Relaxed structures from a DFT study of C2H6 adsorbed on Si-terminated IrSi(011) (axes b < a < c)

They can include metastable forms and reference structures, such as a clean host or a free molecule. Learned potentials proposed many of the starting structures, and made any amorphous part.

A slab (C2H6Ir48Si48), relaxed in rev-vdW-DF2 with the first 48 atoms held:
104
Lattice="13.176 0 0 -5.5698 11.9409 0 0 0 25" pbc="T T F"
Si 6.923 2.416 6
Si -0.296 2.818 6
Si 2.237 5.401 6
Si 8.194 5.803 6
Si -2.449 8.386 6
Si 3.507 8.788 6
Si 6.04 11.371 6
Si -1.179 11.774 6
Ir 0.398 0.6 6.788
Ir 4.62 2.107 6.788
Ir 8.888 3.585 6.788
Ir -0.066 5.092 6.788
Ir 4.201 6.571 6.788
Ir 8.423 8.078 6.788
Ir -0.485 9.556 6.788
Ir 3.737 11.063 6.788
Ir 6.696 0.194 7.05
Ir 10.963 1.672 7.05
Ir 2.009 3.179 7.05
Ir 6.277 4.657 7.05
Ir -2.677 6.164 7.05
Ir 1.59 7.643 7.05
Ir 5.812 9.15 7.05
Ir -3.096 10.628 7.05
Si 2.703 0.961 7.837
Si 8.66 1.364 7.837
Si 11.193 3.947 7.837
Si 3.973 4.349 7.837
Si 6.506 6.932 7.837
Si -0.713 7.334 7.837
Si 1.82 9.917 7.837
Si 7.777 10.319 7.837
Si 12.434 0.724 8.916
Si 5.215 1.126 8.916
Si 7.747 3.709 8.916
Si 0.528 4.111 8.916
Si 3.061 6.694 8.916
Si 9.018 7.096 8.916
Si -1.625 9.68 8.916
Si 4.331 10.082 8.916
Ir 10.131 0.415 9.704
Ir 1.222 1.894 9.704
Ir 5.444 3.401 9.704
Ir 9.712 4.879 9.704
Ir 0.758 6.386 9.704
Ir 5.025 7.864 9.704
Ir -3.929 9.371 9.704
Ir 0.339 10.849 9.704
Ir 7.526 1.506 9.913
Ir -1.375 2.978 9.912
Ir 2.839 4.491 9.912
Ir 7.113 5.962 9.911
Ir -1.847 7.477 9.911
Ir 2.428 8.949 9.913
Ir 6.643 10.461 9.913
Ir -2.258 11.934 9.911
Si -1.17 5.26 10.748
Si -4.552 11.611 10.749
Si 3.515 2.275 10.75
Si 9.507 2.655 10.751
Si 4.82 5.64 10.75
Si 7.318 8.243 10.751
Si 0.134 8.625 10.751
Si 2.632 11.231 10.751
Si 0.127 2.17 11.883
Si 6.156 2.525 11.884
Si 8.614 5.156 11.883
Si 1.47 5.51 11.883
Si 3.929 8.14 11.883
Si -3.216 8.496 11.883
Si -0.756 11.125 11.883
Si 5.272 11.48 11.884
Ir 6.866 0.313 12.6
Ir 10.997 1.878 12.6
Ir 2.18 3.298 12.6
Ir 6.311 4.864 12.6
Ir -2.505 6.282 12.59
Ir 1.624 7.848 12.601
Ir 5.982 9.268 12.603
Ir -3.061 10.836 12.597
Ir 4.218 1.374 12.816
Ir 8.391 2.912 12.817
Ir -0.469 4.358 12.815
Ir 3.704 5.895 12.815
Ir 8.021 7.346 12.819
Ir -0.982 8.881 12.819
Ir 3.334 10.329 12.817
Ir 7.508 11.868 12.815
Si 9.117 0.673 13.419
Si 1.882 1.085 13.419
Si 4.431 3.657 13.42
Si 10.372 4.071 13.418
Si -0.255 6.642 13.419
Si 5.682 7.056 13.419
Si 8.233 9.633 13.412
Si 0.998 10.041 13.42
H 8.557 6.775 15.457
H -2.654 8.369 15.621
C 9.097 6.918 16.412
C -3.375 8.269 16.448
H -4.093 9.101 16.36
H 9.813 6.087 16.5
H 8.362 6.819 17.225
H -2.825 8.415 17.39

A slab (C2H6Ir48Si48), relaxed in rev-vdW-DF2 with the first 48 atoms held:
104
Lattice="13.176 0 0 -5.5698 11.9409 0 0 0 25" pbc="T T F"
Si 6.923 2.416 6
Si -0.296 2.818 6
Si 2.237 5.401 6
Si 8.194 5.803 6
Si -2.449 8.386 6
Si 3.507 8.788 6
Si 6.04 11.371 6
Si -1.179 11.774 6
Ir 0.398 0.6 6.788
Ir 4.62 2.107 6.788
Ir 8.888 3.585 6.788
Ir -0.066 5.092 6.788
Ir 4.201 6.571 6.788
Ir 8.423 8.078 6.788
Ir -0.485 9.556 6.788
Ir 3.737 11.063 6.788
Ir 6.696 0.194 7.05
Ir 10.963 1.672 7.05
Ir 2.009 3.179 7.05
Ir 6.277 4.657 7.05
Ir -2.677 6.164 7.05
Ir 1.59 7.643 7.05
Ir 5.812 9.15 7.05
Ir -3.096 10.628 7.05
Si 2.703 0.961 7.837
Si 8.66 1.364 7.837
Si 11.193 3.947 7.837
Si 3.973 4.349 7.837
Si 6.506 6.932 7.837
Si -0.713 7.334 7.837
Si 1.82 9.917 7.837
Si 7.777 10.319 7.837
Si 12.434 0.724 8.916
Si 5.215 1.126 8.916
Si 7.747 3.709 8.916
Si 0.528 4.111 8.916
Si 3.061 6.694 8.916
Si 9.018 7.096 8.916
Si -1.625 9.68 8.916
Si 4.331 10.082 8.916
Ir 10.131 0.415 9.704
Ir 1.222 1.894 9.704
Ir 5.444 3.401 9.704
Ir 9.712 4.879 9.704
Ir 0.758 6.386 9.704
Ir 5.025 7.864 9.704
Ir -3.929 9.371 9.704
Ir 0.339 10.849 9.704
Ir 7.524 1.504 9.911
Ir -1.375 2.979 9.913
Ir 2.839 4.49 9.912
Ir 7.115 5.965 9.91
Ir -1.847 7.476 9.912
Ir 2.428 8.949 9.912
Ir 6.642 10.461 9.913
Ir -2.258 11.935 9.913
Si -1.171 5.26 10.75
Si 4.819 5.641 10.747
Si 2.632 11.23 10.75
Si 3.515 2.275 10.751
Si 9.505 2.654 10.752
Si 7.318 8.245 10.751
Si 0.134 8.625 10.75
Si -4.552 11.61 10.75
Si 0.127 2.168 11.884
Si 6.159 2.522 11.883
Si 8.617 5.154 11.883
Si 1.471 5.509 11.883
Si 3.93 8.139 11.883
Si -3.216 8.495 11.884
Si -0.756 11.124 11.884
Si 5.275 11.479 11.883
Ir 6.868 0.312 12.6
Ir 10.998 1.876 12.604
Ir 2.181 3.296 12.6
Ir 6.309 4.863 12.588
Ir -2.505 6.283 12.599
Ir 1.625 7.847 12.6
Ir 5.984 9.267 12.6
Ir -3.061 10.832 12.6
Ir 4.22 1.372 12.817
Ir 8.394 2.911 12.819
Ir -0.467 4.358 12.816
Ir 3.706 5.895 12.815
Ir 8.022 7.341 12.818
Ir -0.98 8.881 12.816
Ir 3.335 10.327 12.815
Ir 7.51 11.865 12.817
Si 9.12 0.668 13.418
Si 1.883 1.084 13.419
Si 4.433 3.657 13.417
Si 10.377 4.07 13.415
Si -0.254 6.642 13.419
Si 5.685 7.054 13.418
Si 8.235 9.626 13.42
Si 0.999 10.039 13.42
H 7.611 3.065 15.45
H 8.101 5.547 15.606
C 7.444 3.62 16.392
H 6.372 3.868 16.43
H 9.383 4.624 16.416
C 8.31 4.874 16.453
H 7.661 2.933 17.223
H 8.139 5.439 17.381

A slab (C2H6Ir48Si48), relaxed in rev-vdW-DF2 with the first 48 atoms held:
104
Lattice="13.176 0 0 -5.5698 11.9409 0 0 0 25" pbc="T T F"
Si 6.923 2.416 6
Si -0.296 2.818 6
Si 2.237 5.401 6
Si 8.194 5.803 6
Si -2.449 8.386 6
Si 3.507 8.788 6
Si 6.04 11.371 6
Si -1.179 11.774 6
Ir 0.398 0.6 6.788
Ir 4.62 2.107 6.788
Ir 8.888 3.585 6.788
Ir -0.066 5.092 6.788
Ir 4.201 6.571 6.788
Ir 8.423 8.078 6.788
Ir -0.485 9.556 6.788
Ir 3.737 11.063 6.788
Ir 6.696 0.194 7.05
Ir 10.963 1.672 7.05
Ir 2.009 3.179 7.05
Ir 6.277 4.657 7.05
Ir -2.677 6.164 7.05
Ir 1.59 7.643 7.05
Ir 5.812 9.15 7.05
Ir -3.096 10.628 7.05
Si 2.703 0.961 7.837
Si 8.66 1.364 7.837
Si 11.193 3.947 7.837
Si 3.973 4.349 7.837
Si 6.506 6.932 7.837
Si -0.713 7.334 7.837
Si 1.82 9.917 7.837
Si 7.777 10.319 7.837
Si 12.434 0.724 8.916
Si 5.215 1.126 8.916
Si 7.747 3.709 8.916
Si 0.528 4.111 8.916
Si 3.061 6.694 8.916
Si 9.018 7.096 8.916
Si -1.625 9.68 8.916
Si 4.331 10.082 8.916
Ir 10.131 0.415 9.704
Ir 1.222 1.894 9.704
Ir 5.444 3.401 9.704
Ir 9.712 4.879 9.704
Ir 0.758 6.386 9.704
Ir 5.025 7.864 9.704
Ir -3.929 9.371 9.704
Ir 0.339 10.849 9.704
Ir 7.524 1.504 9.911
Ir -1.375 2.979 9.913
Ir 2.839 4.49 9.912
Ir 7.115 5.965 9.911
Ir -1.847 7.476 9.912
Ir 2.428 8.949 9.912
Ir 6.642 10.461 9.913
Ir -2.258 11.935 9.913
Si -1.171 5.26 10.749
Si 4.82 5.641 10.748
Si 2.632 11.23 10.75
Si 3.516 2.275 10.751
Si 9.505 2.654 10.751
Si 7.318 8.245 10.751
Si 0.134 8.625 10.75
Si -4.552 11.61 10.75
Si 0.127 2.168 11.884
Si 6.159 2.523 11.883
Si 8.617 5.154 11.883
Si 1.471 5.51 11.883
Si 3.93 8.139 11.883
Si -3.216 8.495 11.884
Si -0.756 11.124 11.884
Si 5.275 11.479 11.883
Ir 6.868 0.312 12.6
Ir 10.998 1.876 12.603
Ir 2.181 3.297 12.6
Ir 6.31 4.863 12.59
Ir -2.504 6.284 12.598
Ir 1.625 7.847 12.6
Ir 5.984 9.267 12.601
Ir -3.061 10.832 12.6
Ir 4.22 1.372 12.817
Ir 8.394 2.911 12.818
Ir -0.466 4.358 12.816
Ir 3.706 5.895 12.815
Ir 8.022 7.342 12.819
Ir -0.98 8.881 12.816
Ir 3.335 10.327 12.815
Ir 7.51 11.865 12.817
Si 9.121 0.668 13.418
Si 1.883 1.084 13.419
Si 4.433 3.657 13.417
Si 10.378 4.07 13.413
Si -0.254 6.642 13.419
Si 5.685 7.054 13.418
Si 8.236 9.627 13.42
Si 0.999 10.04 13.42
H 7.618 3.12 15.443
H 8.232 5.574 15.621
C 7.51 3.666 16.399
H 9.496 4.574 16.369
C 8.438 4.875 16.448
H 6.453 3.965 16.477
H 7.722 2.955 17.211
H 8.329 5.431 17.391

A slab (C2H6Ir48Si48), relaxed in rev-vdW-DF2 with the first 48 atoms held:
104
Lattice="13.176 0 0 -5.5698 11.9409 0 0 0 25" pbc="T T F"
Si 6.923 2.416 6
Si -0.296 2.818 6
Si 2.237 5.401 6
Si 8.194 5.803 6
Si -2.449 8.386 6
Si 3.507 8.788 6
Si 6.04 11.371 6
Si -1.179 11.774 6
Ir 0.398 0.6 6.788
Ir 4.62 2.107 6.788
Ir 8.888 3.585 6.788
Ir -0.066 5.092 6.788
Ir 4.201 6.571 6.788
Ir 8.423 8.078 6.788
Ir -0.485 9.556 6.788
Ir 3.737 11.063 6.788
Ir 6.696 0.194 7.05
Ir 10.963 1.672 7.05
Ir 2.009 3.179 7.05
Ir 6.277 4.657 7.05
Ir -2.677 6.164 7.05
Ir 1.59 7.643 7.05
Ir 5.812 9.15 7.05
Ir -3.096 10.628 7.05
Si 2.703 0.961 7.837
Si 8.66 1.364 7.837
Si 11.193 3.947 7.837
Si 3.973 4.349 7.837
Si 6.506 6.932 7.837
Si -0.713 7.334 7.837
Si 1.82 9.917 7.837
Si 7.777 10.319 7.837
Si 12.434 0.724 8.916
Si 5.215 1.126 8.916
Si 7.747 3.709 8.916
Si 0.528 4.111 8.916
Si 3.061 6.694 8.916
Si 9.018 7.096 8.916
Si -1.625 9.68 8.916
Si 4.331 10.082 8.916
Ir 10.131 0.415 9.704
Ir 1.222 1.894 9.704
Ir 5.444 3.401 9.704
Ir 9.712 4.879 9.704
Ir 0.758 6.386 9.704
Ir 5.025 7.864 9.704
Ir -3.929 9.371 9.704
Ir 0.339 10.849 9.704
Ir 7.526 1.506 9.913
Ir -1.375 2.978 9.912
Ir 2.839 4.491 9.913
Ir 7.114 5.962 9.911
Ir -1.849 7.474 9.91
Ir 2.427 8.949 9.914
Ir 6.643 10.461 9.912
Ir -2.258 11.935 9.912
Si -1.17 5.26 10.748
Si 7.318 8.244 10.748
Si 2.632 11.231 10.75
Si -4.552 11.611 10.75
Si 3.515 2.275 10.751
Si 9.507 2.655 10.751
Si 4.821 5.64 10.751
Si 0.13 8.626 10.754
Si 0.128 2.169 11.883
Si 6.157 2.525 11.884
Si 8.616 5.154 11.883
Si 1.472 5.509 11.883
Si 3.929 8.139 11.883
Si -3.212 8.496 11.882
Si -0.756 11.125 11.884
Si 5.274 11.481 11.883
Ir 6.868 0.313 12.6
Ir 10.999 1.878 12.601
Ir 2.181 3.297 12.601
Ir 6.312 4.863 12.601
Ir -2.505 6.282 12.595
Ir 1.624 7.847 12.604
Ir 5.983 9.267 12.599
Ir -3.061 10.835 12.599
Ir 4.219 1.373 12.816
Ir 8.393 2.911 12.817
Ir -0.468 4.357 12.815
Ir 3.706 5.896 12.817
Ir 8.023 7.344 12.812
Ir -0.978 8.884 12.825
Ir 3.337 10.329 12.815
Ir 7.509 11.868 12.816
Si 9.119 0.672 13.418
Si 1.883 1.085 13.421
Si 4.432 3.657 13.419
Si 10.372 4.071 13.42
Si -0.252 6.638 13.417
Si 5.686 7.055 13.42
Si 8.233 9.63 13.411
Si 1.005 10.042 13.419
H -1.806 9.11 15.4
H 9.515 7.409 15.709
C -2.003 8.652 16.388
H -4.158 8.987 16.359
H -1.284 7.828 16.516
C -3.441 8.159 16.486
H -1.778 9.415 17.148
H 9.53 7.698 17.464

A slab (C2H6Ir48Si48), relaxed in rev-vdW-DF2 with the first 48 atoms held:
104
Lattice="13.176 0 0 -5.5698 11.9409 0 0 0 25" pbc="T T F"
Si 6.923 2.416 6
Si -0.296 2.818 6
Si 2.237 5.401 6
Si 8.194 5.803 6
Si -2.449 8.386 6
Si 3.507 8.788 6
Si 6.04 11.371 6
Si -1.179 11.774 6
Ir 0.398 0.6 6.788
Ir 4.62 2.107 6.788
Ir 8.888 3.585 6.788
Ir -0.066 5.092 6.788
Ir 4.201 6.571 6.788
Ir 8.423 8.078 6.788
Ir -0.485 9.556 6.788
Ir 3.737 11.063 6.788
Ir 6.696 0.194 7.05
Ir 10.963 1.672 7.05
Ir 2.009 3.179 7.05
Ir 6.277 4.657 7.05
Ir -2.677 6.164 7.05
Ir 1.59 7.643 7.05
Ir 5.812 9.15 7.05
Ir -3.096 10.628 7.05
Si 2.703 0.961 7.837
Si 8.66 1.364 7.837
Si 11.193 3.947 7.837
Si 3.973 4.349 7.837
Si 6.506 6.932 7.837
Si -0.713 7.334 7.837
Si 1.82 9.917 7.837
Si 7.777 10.319 7.837
Si 12.434 0.724 8.916
Si 5.215 1.126 8.916
Si 7.747 3.709 8.916
Si 0.528 4.111 8.916
Si 3.061 6.694 8.916
Si 9.018 7.096 8.916
Si -1.625 9.68 8.916
Si 4.331 10.082 8.916
Ir 10.131 0.415 9.704
Ir 1.222 1.894 9.704
Ir 5.444 3.401 9.704
Ir 9.712 4.879 9.704
Ir 0.758 6.386 9.704
Ir 5.025 7.864 9.704
Ir -3.929 9.371 9.704
Ir 0.339 10.849 9.704
Ir 7.526 1.506 9.911
Ir -1.376 2.979 9.913
Ir 2.839 4.49 9.913
Ir 7.114 5.964 9.912
Ir -1.847 7.476 9.913
Ir 2.428 8.949 9.912
Ir 6.642 10.461 9.912
Ir -2.26 11.932 9.911
Si 4.821 5.64 10.749
Si 2.633 11.23 10.747
Si -4.553 11.611 10.75
Si 3.515 2.273 10.751
Si 9.506 2.655 10.751
Si -1.171 5.26 10.75
Si 7.318 8.245 10.75
Si 0.134 8.625 10.751
Si 0.125 2.17 11.883
Si 6.157 2.525 11.883
Si 8.616 5.154 11.884
Si 1.469 5.509 11.884
Si 3.93 8.14 11.883
Si -3.217 8.495 11.884
Si -0.759 11.125 11.882
Si 5.273 11.48 11.883
Ir 6.868 0.311 12.589
Ir 10.997 1.877 12.601
Ir 2.179 3.297 12.603
Ir 6.311 4.865 12.598
Ir -2.507 6.283 12.6
Ir 1.624 7.848 12.6
Ir 5.983 9.268 12.6
Ir -3.062 10.834 12.6
Ir 4.217 1.375 12.818
Ir 8.39 2.91 12.819
Ir -0.47 4.358 12.817
Ir 3.705 5.897 12.815
Ir 8.021 7.344 12.816
Ir -0.982 8.882 12.817
Ir 3.334 10.328 12.815
Ir 7.507 11.865 12.815
Si 9.117 0.671 13.418
Si 1.878 1.085 13.418
Si 4.43 3.662 13.413
Si 10.371 4.07 13.42
Si -0.256 6.643 13.419
Si 5.685 7.055 13.419
Si 8.234 9.627 13.42
Si 0.999 10.041 13.417
H 4.702 0.754 15.448
H 6.678 2.334 15.615
C 5.25 0.883 16.4
C 5.963 2.229 16.447
H 5.249 3.067 16.375
H 5.962 0.047 16.473
H 4.52 0.778 17.217
H 6.521 2.36 17.386
